Relaxed structures: Al0.1875Ga0.8125As0.3125Sb0.6875/In0.5625Ga0.4375As on AlAs0.4375Sb0.5625(001)

Each layer is strained to the substrate's lattice, and an alloy is one quasirandom cell.

Bulk Al0.1875Ga0.8125As0.3125Sb0.6875, strained in its (001) plane (3 Al, 5 As, 13 Ga and 11 Sb atoms), relaxed in r2SCAN+rVV10:
32
Lattice="8.4089 0 0 0 8.4089 0 0 0 11.9984" pbc="T T T"
Ga 4.203 4.304 0.619
Ga 4.225 8.316 0.645
Ga 0 4.184 0.725
Al 8.397 0.008 0.753
Sb 2.139 4.202 2.248
Sb 6.269 4.201 2.244
Sb 2.15 0.003 2.264
Sb 6.266 0.008 2.261
Ga 6.192 2.094 3.838
Ga 2.106 6.3 3.801
Ga 6.304 6.316 3.771
Ga 2.219 2.108 3.864
As 4.226 2.085 5.334
Sb 8.391 2.091 5.321
Sb 4.223 6.309 5.323
Sb 8.39 6.33 5.326
Ga 4.217 0.08 6.818
Ga 4.291 4.107 6.75
Ga 8.305 4.218 6.846
Al 8.405 8.406 6.948
As 2.144 0 8.243
Sb 2.129 4.203 8.241
As 6.264 4.202 8.243
As 6.271 0.002 8.251
Ga 6.29 2.105 9.592
Ga 2.107 2.011 9.66
Ga 6.203 6.307 9.653
Al 2.223 6.41 9.719
Sb 4.215 2.091 11.177
Sb 8.388 2.087 11.16
As 4.222 6.326 11.167
Sb 8.394 6.31 11.168

Bulk In0.5625Ga0.4375As, strained in its (001) plane (16 As, 7 Ga and 9 In atoms), relaxed in r2SCAN+rVV10:
32
Lattice="8.4089 0 0 0 8.4089 0 0 0 11.6835" pbc="T T T"
Ga 4.245 4.241 0.778
In 8.376 4.238 0.778
In 4.242 8.372 0.788
In 8.368 8.364 0.791
As 2.2 4.31 2.161
As 6.216 4.206 2.273
As 2.102 8.299 2.305
As 6.303 0.004 2.418
In 2.118 2.152 3.675
Ga 6.286 2.158 3.694
Ga 2.122 6.25 3.662
Ga 6.288 6.256 3.679
As 0.001 6.2 5.001
As 4.203 6.215 5.031
As 4.308 2.197 5.141
As 8.302 2.205 5.11
Ga 4.237 4.243 6.511
Ga 8.374 4.24 6.502
In 4.239 8.375 6.526
In 8.367 8.372 6.521
As 2.102 4.209 7.806
As 6.306 4.311 7.921
As 2.108 0.007 8.008
As 6.292 8.305 8.124
In 2.126 2.167 9.467
In 6.287 2.16 9.473
In 2.124 6.251 9.46
Ga 6.29 6.251 9.465
As 8.304 6.291 10.863
As 0.004 2.104 10.982
As 4.314 6.198 10.953
As 4.206 2.21 11.072

A superlattice of the two layers (4 Al, 30 As, 31 Ga, 13 In and 18 Sb atoms), relaxed in r2SCAN:
96
Lattice="8.4089 0 0 0 8.4089 0 0 0 35.5249" pbc="T T T"
Al 8.407 0.012 0.653
Ga 4.221 4.22 0.718
Ga 8.393 4.182 0.738
Ga 4.208 8.389 0.712
Sb 6.31 0.012 2.24
Sb 2.102 0.031 2.262
Sb 2.117 4.174 2.271
Sb 6.293 4.194 2.302
Ga 2.097 6.306 3.773
Ga 6.311 6.337 3.773
Ga 2.194 2.102 3.891
Ga 6.22 2.072 3.856
As 4.228 2.078 5.325
Sb 4.214 6.316 5.301
Sb 8.398 6.333 5.322
Sb 8.391 2.085 5.357
Ga 4.29 4.112 6.735
Ga 4.215 0.075 6.806
Ga 8.307 4.226 6.846
Al 0.001 8.397 6.953
Sb 2.13 4.205 8.238
As 6.264 4.209 8.23
As 2.146 8.404 8.233
As 6.27 8.406 8.234
Ga 2.106 2.003 9.645
Ga 6.292 2.103 9.566
Ga 6.207 6.313 9.636
Al 2.218 6.416 9.71
Sb 4.219 2.091 11.145
Sb 8.385 2.073 11.143
As 4.227 6.335 11.134
Sb 8.391 6.328 11.165
Ga 4.203 4.311 12.564
Ga 4.239 8.319 12.608
Ga 0.005 4.181 12.683
Al 8.385 0.017 12.772
Sb 2.18 0.01 14.23
Sb 2.147 4.213 14.191
Sb 6.265 4.199 14.179
Sb 6.236 0.021 14.277
Ga 6.286 6.283 15.733
Ga 2.262 2.128 15.807
Ga 6.153 2.143 15.829
Ga 2.132 6.302 15.756
Sb 0.008 2.089 17.188
Sb 8.398 6.323 17.226
Sb 4.225 6.232 17.315
As 4.202 2.197 17.356
In 4.224 0.075 18.933
Ga 4.224 4.145 18.891
In 8.396 4.195 18.949
In 8.385 0.01 19.01
As 2.213 4.254 20.328
As 6.203 4.172 20.396
As 2.121 8.334 20.496
As 6.282 0.024 20.57
Ga 2.14 6.238 21.792
Ga 6.27 6.246 21.797
In 2.116 2.149 21.896
Ga 6.282 2.158 21.863
As 8.407 6.193 23.117
As 4.207 6.208 23.177
As 4.318 2.195 23.322
As 8.288 2.202 23.286
Ga 8.371 4.249 24.647
Ga 4.24 4.246 24.667
In 4.241 8.362 24.685
In 8.363 8.353 24.667
As 2.099 4.214 25.949
As 6.308 4.316 26.066
As 2.104 0.002 26.159
As 6.295 8.299 26.278
In 2.124 2.175 27.61
In 6.29 2.165 27.614
In 2.122 6.245 27.61
Ga 6.292 6.243 27.608
As 8.3 6.272 29.004
As 0.003 2.118 29.126
As 4.318 6.185 29.087
As 4.208 2.22 29.214
Ga 4.251 4.247 30.62
In 8.368 4.239 30.629
In 4.247 8.364 30.58
In 8.361 8.359 30.582
As 2.202 4.328 32
As 6.211 4.211 32.14
As 2.099 8.282 32.069
As 6.303 8.403 32.205
In 2.128 2.122 33.428
Ga 6.273 2.119 33.507
Ga 2.115 6.282 33.488
Ga 6.294 6.289 33.521
As 4.277 2.1 34.934
As 8.329 2.125 34.874
As 0.009 6.273 34.868
As 4.196 6.305 34.872
